Relaxed point defects in LaScSe3 (Pnma)

Each is one defect in a periodic cell, named by the atoms that it adds and removes. Nearby atoms may have rearranged, and its site needn't be the most stable one. Unless it was free, the lattice is the bulk crystal's, which may come from another functional.

Mn in place of one Sc atom (La16MnSc15Se48, charge -2, atomic moments summing to 4.1 μB), relaxed in r2SCAN:
80
Lattice="8.5083 -8.2165 0 8.5083 8.2165 0 0 0 14.1283" pbc="T T T"
Se 9.85 -5.092 0.217
Se 1.342 -1.075 0.224
Se 9.834 -1.017 0.216
Se 9.837 3.069 0.22
Sc 5.635 -5.132 0.733
Sc 5.574 -1.006 0.72
Sc 14.142 -1.03 0.73
Sc 5.577 3.064 0.72
Se 4.094 -3.097 1.623
Se 12.603 -3.065 1.626
Se 4.057 1.029 1.62
Se 12.613 1.026 1.618
La 9.315 -7.193 2.369
La 9.208 -3.084 2.434
La 9.205 5.137 2.437
La 9.206 1.023 2.456
Se 6.895 -5.142 3.04
Se 6.873 -1.026 3.033
Se 15.398 -1.019 3.04
Se 6.876 3.08 3.03
Se 11.148 -5.123 4.03
Se 2.643 -1.045 4.032
Se 11.139 -1.025 4.026
Se 11.137 3.073 4.024
La 4.974 -3.086 4.589
La 13.48 -3.081 4.595
La 4.962 1.029 4.58
La 13.488 1.033 4.588
Se 8.368 -7.193 5.425
Se 8.358 -3.083 5.436
Se 8.356 1.026 5.437
Se 8.362 5.131 5.436
Sc 9.884 -5.14 6.333
Sc 1.378 -1.028 6.335
Sc 9.881 -1.031 6.339
Sc 9.884 3.079 6.34
Se 5.598 -5.14 6.836
Se 5.588 -1.031 6.831
Se 14.107 -1.025 6.833
Se 5.587 3.081 6.834
Se 11.427 -3.079 7.293
Se 2.922 1.024 7.296
Se 11.43 1.025 7.291
Se 11.43 5.129 7.295
Sc 7.137 -3.08 7.788
Sc 7.127 1.026 7.786
Sc 15.659 1.028 7.785
Sc 7.141 5.134 7.786
Se 8.671 -5.135 8.69
Se 8.652 -1.023 8.688
Se 8.651 3.074 8.688
Se 8.668 7.188 8.689
La 12.064 -1.025 9.527
La 12.062 3.072 9.53
La 3.521 -1.032 9.556
La 3.522 3.074 9.554
Se 5.883 -3.096 10.099
Se 5.868 1.026 10.101
Se 14.4 1.027 10.102
Se 5.881 5.148 10.092
Se 10.132 -3.06 11.082
Se 1.623 1.027 11.126
Se 10.119 1.024 11.087
Se 10.127 5.111 11.081
La 7.842 -5.139 11.689
La 7.756 -1.031 11.674
La 7.754 3.089 11.673
La 7.843 7.196 11.691
Se 4.421 -1.053 12.498
Se 12.924 -1.017 12.504
Se 4.425 3.107 12.494
Se 12.925 3.067 12.507
Sc 11.394 -3.084 13.393
Mn 2.935 1.043 13.359
Sc 11.389 1.026 13.392
Sc 11.392 5.139 13.39
Se 7.163 -3.073 13.913
Se 7.149 1.027 13.912
Se 15.708 1.026 13.92
Se 7.164 5.126 13.916

Mn in place of one Sc atom (La16MnSc15Se48, charge -1, atomic moments summing to 4.6 μB), relaxed in r2SCAN:
80
Lattice="8.5083 -8.2165 0 8.5083 8.2165 0 0 0 14.1283" pbc="T T T"
Se 9.849 -5.089 0.218
Se 1.341 -1.076 0.222
Se 9.835 -1.017 0.216
Se 9.836 3.068 0.216
Sc 5.63 -5.131 0.737
Sc 5.571 -1.006 0.726
Sc 14.139 -1.033 0.735
Sc 5.572 3.06 0.725
Se 4.09 -3.094 1.624
Se 12.6 -3.066 1.626
Se 4.052 1.029 1.619
Se 12.61 1.027 1.618
La 9.333 -7.19 2.359
La 9.226 -3.087 2.43
La 9.225 5.138 2.432
La 9.227 1.026 2.451
Se 6.899 -5.14 3.037
Se 6.881 -1.024 3.029
Se 15.406 -1.018 3.037
Se 6.883 3.082 3.026
Se 11.158 -5.125 4.033
Se 2.651 -1.045 4.036
Se 11.146 -1.026 4.026
Se 11.145 3.072 4.025
La 4.992 -3.088 4.586
La 13.498 -3.08 4.591
La 4.978 1.029 4.574
La 13.508 1.032 4.586
Se 8.368 -7.193 5.42
Se 8.356 -3.084 5.436
Se 8.35 1.025 5.439
Se 8.359 5.131 5.434
Sc 9.881 -5.14 6.327
Sc 1.373 -1.026 6.329
Sc 9.879 -1.03 6.331
Sc 9.88 3.081 6.332
Se 5.597 -5.14 6.84
Se 5.588 -1.03 6.829
Se 14.104 -1.025 6.836
Se 5.588 3.081 6.832
Se 11.426 -3.078 7.297
Se 2.923 1.025 7.292
Se 11.429 1.025 7.293
Se 11.429 5.129 7.296
Sc 7.14 -3.081 7.795
Sc 7.128 1.025 7.795
Sc 15.663 1.026 7.788
Sc 7.143 5.134 7.793
Se 8.672 -5.135 8.691
Se 8.657 -1.023 8.688
Se 8.655 3.075 8.688
Se 8.671 7.189 8.692
La 12.046 -1.023 9.535
La 12.044 3.072 9.534
La 3.507 -1.025 9.557
La 3.504 3.07 9.556
Se 5.875 -3.096 10.097
Se 5.859 1.029 10.101
Se 14.396 1.028 10.097
Se 5.874 5.151 10.093
Se 10.124 -3.064 11.083
Se 1.618 1.026 11.135
Se 10.112 1.024 11.089
Se 10.122 5.113 11.084
La 7.826 -5.141 11.696
La 7.734 -1.029 11.677
La 7.733 3.086 11.677
La 7.827 7.198 11.696
Se 4.426 -1.053 12.495
Se 12.928 -1.018 12.505
Se 4.426 3.101 12.494
Se 12.927 3.068 12.507
Sc 11.396 -3.087 13.387
Mn 2.942 1.031 13.354
Sc 11.392 1.026 13.386
Sc 11.394 5.142 13.387
Se 7.163 -3.072 13.916
Se 7.149 1.027 13.913
Se 15.71 1.027 13.926
Se 7.164 5.126 13.917

Mn in place of one Sc atom (La16MnSc15Se48, charge +1, atomic moments summing to 3.1 μB), loosely relaxed in r2SCAN:
80
Lattice="8.5083 -8.2165 0 8.5083 8.2165 0 0 0 14.1283" pbc="T T T"
Se 9.82 -5.146 0.126
Se 1.311 -1.02 0.125
Se 9.828 -1.029 0.217
Se 9.828 3.079 0.22
Sc 5.618 -5.142 0.737
Sc 5.596 -1.012 0.717
Sc 14.126 -1.023 0.739
Sc 5.597 3.065 0.716
Se 4.003 1.03 1.502
Se 4.088 -3.076 1.6
Se 12.595 -3.089 1.6
Se 12.597 1.027 1.614
La 9.225 -7.193 2.408
La 9.249 -3.088 2.474
La 9.213 1.023 2.465
La 9.251 5.135 2.475
Se 6.894 -5.124 3.033
Se 6.861 -1.013 3.028
Se 15.406 -1.04 3.031
Se 6.855 3.07 3.035
Se 11.145 -5.15 4.006
Se 2.63 -1.017 4
Se 11.14 -1.034 4.001
Se 11.144 3.082 4.003
La 4.98 -3.066 4.602
La 13.487 -3.076 4.604
La 4.976 1.022 4.634
La 13.494 1.02 4.605
Se 8.335 -7.192 5.425
Se 8.334 -3.08 5.441
Se 8.337 1.024 5.435
Se 8.337 5.131 5.444
Sc 9.868 -5.137 6.307
Sc 1.365 -1.025 6.306
Sc 9.878 -1.028 6.306
Sc 9.877 3.078 6.307
Se 5.597 3.081 6.849
Se 5.599 -5.126 6.851
Se 5.595 -1.029 6.858
Se 14.107 -1.034 6.86
Se 11.428 -3.088 7.259
Se 2.92 1.026 7.258
Se 11.437 1.025 7.261
Se 11.427 5.137 7.259
Sc 7.149 -3.082 7.82
Sc 7.147 1.026 7.814
Sc 15.652 1.028 7.801
Sc 7.147 5.137 7.82
Se 8.692 -5.162 8.704
Se 8.687 -1.025 8.674
Se 8.685 3.081 8.675
Se 8.695 7.218 8.702
La 3.548 -1.033 9.497
La 12.043 -1.039 9.501
La 3.547 3.08 9.497
La 12.04 3.085 9.501
Se 5.878 -3.054 10.136
Se 5.883 1.028 10.115
Se 14.38 1.028 10.102
Se 5.879 5.106 10.139
Se 10.126 -3.071 11.062
Se 10.148 1.024 11.066
Se 10.126 5.121 11.063
Se 1.697 1.022 11.171
La 7.824 -1.002 11.646
La 7.826 3.059 11.649
La 7.767 -5.139 11.655
La 7.762 7.2 11.653
Se 4.328 -0.978 12.522
Se 12.925 -1.021 12.501
Se 4.328 3.025 12.521
Se 12.926 3.071 12.5
Sc 11.381 -3.053 13.366
Mn 2.872 1.027 13.386
Sc 11.387 1.027 13.385
Sc 11.381 5.104 13.368
Se 7.164 -3.081 13.872
Se 7.156 1.027 13.901
Se 15.678 1.026 13.905
Se 7.165 5.137 13.873

Mn in place of one Sc atom (La16MnSc15Se48, charge +1, atomic moments summing to 3.2 μB), relaxed in HSE06:
80
Lattice="8.5083 -8.2165 0 8.5083 8.2165 0 0 0 14.1283" pbc="T T T"
Se 9.8 -5.109 0.145
Se 1.284 -1.067 0.146
Se 9.817 -1.019 0.221
Se 9.817 3.072 0.223
Sc 5.613 -5.149 0.734
Sc 5.59 -1.013 0.714
Sc 14.121 -1.012 0.736
Sc 5.586 3.063 0.715
Se 4 1.027 1.515
Se 4.089 -3.078 1.602
Se 12.597 -3.082 1.601
Se 12.597 1.029 1.624
La 9.231 -7.193 2.408
La 9.248 -3.075 2.482
La 9.209 1.024 2.47
La 9.251 5.125 2.485
Se 6.895 -5.126 3.028
Se 6.855 -1.014 3.031
Se 15.403 -1.033 3.029
Se 6.851 3.073 3.034
Se 11.149 -5.146 3.999
Se 2.638 -1.019 3.997
Se 11.146 -1.03 4.003
Se 11.147 3.078 4.005
La 4.981 -3.074 4.608
La 13.487 -3.078 4.608
La 4.98 1.03 4.644
La 13.498 1.027 4.613
Se 8.334 -7.19 5.417
Se 8.333 -3.083 5.439
Se 8.332 1.024 5.434
Se 8.332 5.134 5.441
Sc 9.873 -5.139 6.303
Sc 1.367 -1.021 6.302
Sc 9.875 -1.026 6.306
Sc 9.874 3.079 6.307
Se 5.592 -5.126 6.86
Se 5.587 -1.03 6.866
Se 14.101 -1.034 6.864
Se 5.59 3.084 6.863
Se 11.435 -3.085 7.253
Se 2.93 1.027 7.254
Se 11.441 1.027 7.251
Se 11.434 5.138 7.252
Sc 7.154 -3.084 7.817
Sc 7.149 1.026 7.814
Sc 15.654 1.029 7.795
Sc 7.153 5.14 7.818
Se 8.703 -5.165 8.7
Se 8.689 -1.025 8.677
Se 8.688 3.082 8.677
Se 8.704 7.224 8.699
La 3.553 -1.037 9.49
La 12.036 -1.026 9.495
La 3.55 3.086 9.49
La 12.035 3.078 9.495
Se 5.877 -3.064 10.128
Se 5.881 1.03 10.123
Se 14.384 1.029 10.1
Se 5.874 5.119 10.13
Se 10.131 -3.073 11.058
Se 10.139 1.024 11.074
Se 10.131 5.119 11.057
Se 1.713 1.015 11.171
La 7.766 -5.135 11.646
La 7.823 -1.02 11.644
La 7.826 3.076 11.645
La 7.76 7.188 11.646
Se 4.341 -1.021 12.516
Se 12.927 -1.011 12.493
Se 4.331 3.055 12.519
Se 12.927 3.06 12.492
Sc 11.377 -3.034 13.368
Mn 2.874 1.006 13.396
Sc 11.387 1.027 13.39
Sc 11.378 5.083 13.369
Se 7.173 -3.095 13.873
Se 7.155 1.028 13.893
Se 15.698 1.027 13.905
Se 7.17 5.149 13.875

Mn in place of one Sc atom (La16MnSc15Se48, atomic moments summing to 3.9 μB), relaxed in HSE06:
80
Lattice="8.5083 -8.2165 0 8.5083 8.2165 0 0 0 14.1283" pbc="T T T"
Se 9.832 -5.078 0.2
Se 1.319 -1.085 0.196
Se 9.824 -1.023 0.232
Se 9.823 3.07 0.238
Sc 5.642 -5.148 0.734
Sc 5.588 -0.994 0.741
Sc 14.148 -1.01 0.73
Sc 5.589 3.055 0.746
Se 4.117 -3.091 1.611
Se 12.618 -3.067 1.615
Se 4.08 1.028 1.65
Se 12.617 1.028 1.615
La 9.298 -7.192 2.405
La 9.253 -3.078 2.477
La 9.218 1.022 2.477
La 9.232 5.126 2.477
Se 6.915 -5.139 3.032
Se 6.891 -1.028 3.038
Se 15.414 -1.025 3.037
Se 6.894 3.086 3.036
Se 11.149 -5.124 4.016
Se 2.643 -1.047 4.015
Se 11.153 -1.022 4.019
Se 11.151 3.074 4.018
La 4.99 -3.088 4.605
La 13.496 -3.082 4.611
La 4.979 1.03 4.599
La 13.509 1.032 4.603
Se 8.349 -7.195 5.424
Se 8.336 -3.077 5.444
Se 8.337 1.026 5.446
Se 8.338 5.13 5.447
Sc 9.872 -5.133 6.315
Sc 1.372 -1.03 6.317
Sc 9.872 -1.026 6.324
Sc 9.876 3.078 6.324
Se 5.588 -5.138 6.849
Se 5.575 -1.028 6.847
Se 14.095 -1.026 6.851
Se 5.575 3.082 6.854
Se 11.432 -3.078 7.273
Se 2.919 1.026 7.275
Se 11.435 1.027 7.28
Se 11.432 5.129 7.28
Sc 7.131 -3.073 7.808
Sc 7.123 1.026 7.807
Sc 15.662 1.027 7.794
Sc 7.137 5.128 7.81
Se 8.678 -5.127 8.676
Se 8.667 -1.02 8.685
Se 8.667 3.075 8.686
Se 8.68 7.183 8.679
La 3.499 -1.024 9.537
La 12.044 -1.028 9.513
La 3.502 3.07 9.531
La 12.04 3.083 9.517
Se 5.865 -3.077 10.115
Se 5.857 1.023 10.123
Se 14.391 1.027 10.102
Se 5.865 5.133 10.117
Se 10.134 -3.067 11.072
Se 1.627 1.029 11.118
Se 10.119 1.028 11.082
Se 10.135 5.117 11.073
La 7.811 -5.138 11.633
La 7.76 3.092 11.649
La 7.825 7.197 11.637
La 7.786 -1.038 11.66
Se 4.393 -1.061 12.529
Se 12.925 -1.005 12.507
Se 4.387 3.091 12.531
Se 12.925 3.055 12.508
Sc 11.397 -3.06 13.383
Mn 2.917 1.016 13.379
Sc 11.381 1.027 13.39
Sc 11.398 5.108 13.386
Se 7.18 -3.095 13.885
Se 7.159 1.026 13.893
Se 15.728 1.03 13.896
Se 7.174 5.147 13.884

Mn in place of one Sc atom (La16MnSc15Se48, charge -1, atomic moments summing to 4.6 μB), relaxed in HSE06:
80
Lattice="8.5083 -8.2165 0 8.5083 8.2165 0 0 0 14.1283" pbc="T T T"
Se 9.842 -5.085 0.217
Se 1.334 -1.08 0.22
Se 9.828 -1.015 0.212
Se 9.828 3.066 0.211
Sc 5.63 -5.131 0.74
Sc 5.568 -1.007 0.729
Sc 14.139 -1.032 0.739
Sc 5.569 3.062 0.729
Se 4.086 -3.095 1.628
Se 12.594 -3.064 1.629
Se 4.057 1.029 1.642
Se 12.605 1.027 1.621
La 9.336 -7.19 2.366
La 9.224 -3.082 2.434
La 9.223 5.132 2.435
La 9.228 1.025 2.454
Se 6.896 -5.139 3.044
Se 6.879 -1.025 3.032
Se 15.404 -1.02 3.045
Se 6.882 3.083 3.029
Se 11.159 -5.125 4.031
Se 2.653 -1.046 4.032
Se 11.151 -1.023 4.027
Se 11.15 3.069 4.026
La 4.991 -3.088 4.596
La 13.498 -3.082 4.597
La 4.98 1.03 4.588
La 13.51 1.03 4.592
Se 8.365 -7.193 5.422
Se 8.352 -3.084 5.435
Se 8.35 1.025 5.437
Se 8.354 5.131 5.435
Sc 9.882 -5.138 6.328
Sc 1.374 -1.027 6.329
Sc 9.879 -1.03 6.331
Sc 9.88 3.08 6.331
Se 5.59 -5.141 6.841
Se 5.582 -1.032 6.835
Se 14.1 -1.024 6.838
Se 5.581 3.085 6.838
Se 11.433 -3.076 7.292
Se 2.926 1.026 7.288
Se 11.435 1.025 7.286
Se 11.434 5.127 7.294
Sc 7.14 -3.081 7.794
Sc 7.127 1.026 7.791
Sc 15.663 1.026 7.79
Sc 7.141 5.134 7.794
Se 8.676 -5.132 8.689
Se 8.658 -1.021 8.688
Se 8.659 3.077 8.688
Se 8.674 7.187 8.689
La 3.503 -1.024 9.545
La 12.044 -1.021 9.526
La 3.501 3.072 9.545
La 12.043 3.069 9.527
Se 5.87 -3.097 10.094
Se 5.854 1.029 10.101
Se 14.391 1.027 10.097
Se 5.869 5.153 10.093
Se 10.124 -3.069 11.08
Se 1.617 1.025 11.121
Se 10.114 1.024 11.085
Se 10.122 5.117 11.08
La 7.823 -5.141 11.689
La 7.73 -1.03 11.676
La 7.729 3.086 11.675
La 7.824 7.198 11.691
Se 4.441 -1.069 12.483
Se 12.932 -1.016 12.503
Se 4.442 3.117 12.483
Se 12.932 3.066 12.504
Mn 2.953 1.027 13.348
Sc 11.399 -3.084 13.386
Sc 11.393 1.026 13.385
Sc 11.396 5.137 13.387
Se 7.17 -3.071 13.924
Se 7.151 1.027 13.916
Se 15.72 1.028 13.927
Se 7.17 5.124 13.923

Mn in place of one Sc atom (La16MnSc15Se48, charge +2, atomic moments summing to 3.9 μB), relaxed in HSE06:
80
Lattice="8.5083 -8.2165 0 8.5083 8.2165 0 0 0 14.1283" pbc="T T T"
Se 9.801 -5.104 0.154
Se 1.288 -1.066 0.15
Se 9.82 -1.02 0.218
Se 9.818 3.071 0.22
Sc 5.621 -5.153 0.746
Sc 5.595 -1.012 0.724
Sc 14.129 -1.011 0.748
Sc 5.59 3.06 0.723
Se 3.995 1.025 1.514
Se 4.095 -3.082 1.603
Se 12.601 -3.082 1.602
Se 12.599 1.027 1.622
La 9.237 -7.195 2.404
La 9.261 -3.071 2.478
La 9.218 1.021 2.463
La 9.262 5.124 2.48
Se 6.905 -5.127 3.04
Se 6.863 -1.013 3.043
Se 15.411 -1.032 3.042
Se 6.859 3.069 3.044
Se 11.15 -5.145 4.011
Se 2.639 -1.021 4.01
Se 11.146 -1.028 4.017
Se 11.143 3.078 4.018
La 4.984 -3.077 4.572
La 13.492 -3.078 4.573
La 4.978 1.031 4.602
La 13.502 1.028 4.576
Se 8.369 -7.189 5.435
Se 8.367 -3.084 5.459
Se 8.36 1.026 5.453
Se 8.365 5.137 5.461
Sc 9.891 -5.139 6.32
Sc 1.384 -1.019 6.319
Sc 9.888 -1.024 6.322
Sc 9.887 3.081 6.323
Se 5.591 -5.13 6.835
Se 5.587 -1.033 6.84
Se 14.099 -1.029 6.839
Se 5.587 3.086 6.84
Se 11.444 -3.082 7.294
Se 2.94 1.027 7.294
Se 11.446 1.029 7.293
Se 11.443 5.138 7.292
Sc 7.15 -3.089 7.815
Sc 7.138 1.027 7.812
Sc 15.651 1.029 7.794
Sc 7.146 5.145 7.817
Se 8.685 -5.164 8.695
Se 8.664 -1.024 8.673
Se 8.661 3.083 8.673
Se 8.683 7.221 8.695
La 3.555 -1.033 9.544
La 12.042 -1.025 9.547
La 3.553 3.081 9.545
La 12.041 3.078 9.546
Se 5.886 -3.068 10.126
Se 5.887 1.03 10.125
Se 14.393 1.029 10.101
Se 5.881 5.121 10.129
Se 10.13 -3.073 11.063
Se 10.135 1.025 11.075
Se 10.13 5.122 11.064
Se 1.704 1.015 11.18
La 7.761 -5.134 11.664
La 7.816 -1.021 11.669
La 7.819 3.078 11.67
La 7.755 7.189 11.663
Se 4.366 -1.025 12.528
Se 12.933 -1.009 12.508
Se 4.352 3.06 12.531
Se 12.934 3.06 12.507
Sc 11.38 -3.036 13.372
Mn 2.882 1.002 13.392
Sc 11.386 1.027 13.392
Sc 11.382 5.085 13.375
Se 7.184 -3.1 13.894
Se 7.158 1.027 13.912
Se 15.706 1.026 13.918
Se 7.179 5.151 13.894

Mn in place of one Sc atom (La16MnSc15Se48, charge -2, atomic moments summing to 4.2 μB), loosely relaxed in HSE06:
80
Lattice="8.5083 -8.2165 0 8.5083 8.2165 0 0 0 14.1283" pbc="T T T"
Se 9.841 -5.085 0.216
Se 1.331 -1.085 0.224
Se 9.829 -1.017 0.206
Se 9.831 3.068 0.212
Sc 5.633 -5.13 0.736
Sc 5.571 -1.007 0.723
Sc 14.14 -1.031 0.733
Sc 5.573 3.064 0.724
Se 4.088 -3.097 1.624
Se 12.597 -3.065 1.628
Se 4.063 1.029 1.638
Se 12.61 1.026 1.619
La 9.32 -7.195 2.365
La 9.204 -3.083 2.429
La 9.203 1.02 2.448
La 9.201 5.134 2.434
Se 6.894 -5.143 3.043
Se 6.871 -1.026 3.036
Se 15.396 -1.019 3.043
Se 6.874 3.08 3.033
Se 11.147 -5.122 4.026
Se 2.643 -1.046 4.029
Se 11.138 -1.024 4.022
Se 11.135 3.071 4.021
La 4.971 -3.086 4.59
La 13.477 -3.082 4.596
La 4.959 1.029 4.585
La 13.486 1.033 4.59
Se 8.365 -7.194 5.424
Se 8.355 -3.083 5.435
Se 8.354 1.026 5.436
Se 8.359 5.131 5.434
Sc 9.883 -5.14 6.33
Sc 1.377 -1.028 6.332
Sc 9.88 -1.03 6.337
Sc 9.883 3.08 6.337
Se 5.594 -5.139 6.842
Se 5.583 -1.03 6.838
Se 14.101 -1.025 6.839
Se 5.581 3.081 6.841
Se 11.432 -3.078 7.286
Se 2.926 1.024 7.289
Se 11.435 1.025 7.284
Se 11.435 5.129 7.289
Sc 7.137 -3.078 7.789
Sc 7.128 1.026 7.788
Sc 15.66 1.027 7.787
Sc 7.141 5.133 7.786
Se 8.672 -5.131 8.686
Se 8.655 -1.023 8.688
Se 8.655 3.076 8.688
Se 8.67 7.186 8.687
La 12.067 -1.025 9.526
La 12.066 3.072 9.528
La 3.525 -1.031 9.557
La 3.522 3.075 9.553
Se 5.886 -3.098 10.1
Se 5.87 1.028 10.104
Se 14.401 1.027 10.105
Se 5.883 5.152 10.092
Se 10.132 -3.059 11.079
Se 1.618 1.027 11.108
Se 10.119 1.025 11.085
Se 10.129 5.109 11.077
La 7.848 -5.141 11.693
La 7.755 -1.031 11.678
La 7.751 3.092 11.677
La 7.849 7.196 11.695
Se 4.437 -1.068 12.494
Se 12.927 -1.017 12.504
Se 4.438 3.12 12.491
Se 12.928 3.069 12.507
Sc 11.396 -3.084 13.392
Mn 2.941 1.038 13.356
Sc 11.391 1.026 13.391
Sc 11.391 5.139 13.389
Se 7.166 -3.072 13.921
Se 7.153 1.027 13.921
Se 15.712 1.026 13.931
Se 7.166 5.124 13.926

V in place of one Sc atom (La16Sc15Se48V, charge +2, atomic moments summing to 1.8 μB), loosely relaxed in r2SCAN:
80
Lattice="8.5083 -8.2165 0 8.5083 8.2165 0 0 0 14.1283" pbc="T T T"
Se 9.877 -5.184 0.189
Se 1.35 -0.998 0.186
Se 9.835 -1.028 0.23
Se 9.833 3.082 0.23
Sc 5.629 -5.139 0.739
Sc 5.616 -1.041 0.721
Sc 14.137 -1.022 0.739
Sc 5.61 3.087 0.718
Se 4.091 1.02 1.547
Se 4.099 -3.089 1.601
Se 12.608 -3.081 1.599
Se 12.609 1.024 1.602
La 9.219 -7.2 2.436
La 9.241 -3.096 2.471
La 9.218 1.023 2.47
La 9.244 5.144 2.471
Se 6.89 -5.134 3.049
Se 6.873 -1.026 3.041
Se 15.394 -1.028 3.049
Se 6.872 3.081 3.04
Se 11.146 -5.152 3.999
Se 2.638 -1.021 4.002
Se 11.136 -1.035 4.003
Se 11.138 3.081 4.001
La 4.981 -3.079 4.583
La 13.49 -3.081 4.581
La 4.985 1.028 4.584
La 13.481 1.028 4.589
Se 8.356 1.029 5.449
Se 8.357 -7.19 5.45
Se 8.355 -3.087 5.456
Se 8.355 5.141 5.458
Sc 9.894 -5.143 6.314
Sc 1.386 -1.024 6.317
Sc 9.884 -1.033 6.311
Sc 9.885 3.085 6.31
Se 5.585 -5.134 6.84
Se 5.59 -1.029 6.831
Se 14.097 -1.031 6.837
Se 5.59 3.08 6.83
Se 11.437 -3.087 7.282
Se 2.932 1.025 7.299
Se 11.436 1.026 7.282
Se 11.434 5.139 7.291
Sc 7.131 -3.09 7.817
Sc 7.135 1.025 7.804
Sc 15.645 1.026 7.81
Sc 7.132 5.14 7.818
Se 8.675 -5.149 8.678
Se 8.664 -1.034 8.665
Se 8.666 3.081 8.664
Se 8.674 7.199 8.679
La 12.05 -1.036 9.531
La 12.05 3.082 9.535
La 3.529 -1.028 9.56
La 3.53 3.081 9.555
Se 5.877 -3.061 10.136
Se 5.888 1.028 10.123
Se 14.396 1.027 10.124
Se 5.879 5.124 10.134
Se 10.132 -3.076 11.068
Se 10.132 1.023 11.065
Se 10.136 5.123 11.065
Se 1.674 1.025 11.187
La 7.798 -5.13 11.645
La 7.797 -1.023 11.645
La 7.793 3.084 11.644
La 7.81 7.185 11.655
Se 4.334 -0.957 12.547
Se 12.914 -1.018 12.518
Se 4.342 3.03 12.535
Se 12.913 3.075 12.521
Sc 11.39 -3.07 13.372
Sc 11.375 1.028 13.382
Sc 11.385 5.131 13.375
V 2.879 1.045 13.47
Se 7.182 -3.091 13.891
Se 7.168 1.029 13.893
Se 15.689 1.029 13.891
Se 7.177 5.137 13.892

V in place of one Sc atom (La16Sc15Se48V, atomic moments summing to 1.8 μB), relaxed in r2SCAN:
80
Lattice="8.5083 -8.2165 0 8.5083 8.2165 0 0 0 14.1283" pbc="T T T"
Se 9.863 -5.178 0.186
Se 1.363 -0.979 0.181
Se 9.841 -1.034 0.212
Se 9.84 3.084 0.206
Sc 5.609 -5.133 0.729
Sc 5.605 -1.02 0.718
Sc 14.117 -1.03 0.729
Sc 5.605 3.08 0.717
Se 4.084 -3.073 1.615
Se 12.592 -3.085 1.616
Se 4.079 1.028 1.563
Se 12.597 1.027 1.624
La 9.216 -7.191 2.414
La 9.239 -3.09 2.447
La 9.225 1.026 2.446
La 9.244 5.136 2.448
Se 6.884 -5.131 3.029
Se 6.88 -1.024 3.033
Se 15.392 -1.03 3.032
Se 6.882 3.082 3.029
Se 11.143 -5.146 4.011
Se 2.64 -1.021 4.014
Se 11.145 -1.034 4.016
Se 11.142 3.083 4.014
La 4.981 -3.086 4.603
La 13.485 -3.087 4.604
La 4.99 1.037 4.6
La 13.485 1.035 4.608
Se 8.344 -7.191 5.431
Se 8.346 -3.089 5.438
Se 8.351 1.025 5.431
Se 8.347 5.139 5.438
Sc 9.878 -5.141 6.319
Sc 1.37 -1.021 6.323
Sc 9.876 -1.034 6.319
Sc 9.878 3.086 6.318
Se 5.597 -1.027 6.841
Se 5.597 3.082 6.847
Se 5.596 -5.133 6.858
Se 14.102 -1.033 6.851
Se 11.429 -3.088 7.277
Se 2.923 1.026 7.29
Se 11.432 1.024 7.271
Se 11.431 5.141 7.276
Sc 7.146 -3.084 7.813
Sc 7.149 1.026 7.801
Sc 15.656 1.025 7.803
Sc 7.145 5.137 7.813
Se 8.68 -5.15 8.699
Se 8.676 -1.028 8.686
Se 8.677 3.084 8.683
Se 8.681 7.203 8.701
La 3.533 -1.025 9.536
La 12.049 -1.033 9.514
La 3.529 3.076 9.538
La 12.048 3.08 9.509
Se 5.873 -3.065 10.121
Se 5.885 1.028 10.109
Se 14.391 1.028 10.108
Se 5.874 5.118 10.123
Se 10.131 -3.078 11.078
Se 10.131 1.025 11.081
Se 10.136 5.124 11.077
Se 1.673 1.021 11.181
La 7.81 -5.142 11.682
La 7.792 -1.025 11.672
La 7.8 3.081 11.668
La 7.802 7.193 11.677
Se 4.358 -0.965 12.527
Se 12.919 -1.03 12.497
Se 4.346 3.005 12.531
Se 12.919 3.078 12.494
Sc 11.399 -3.092 13.374
Sc 11.394 1.025 13.387
Sc 11.404 5.141 13.373
V 2.871 1.02 13.456
Se 7.18 -3.092 13.903
Se 7.182 1.029 13.911
Se 15.67 1.025 13.917
Se 7.18 5.143 13.903
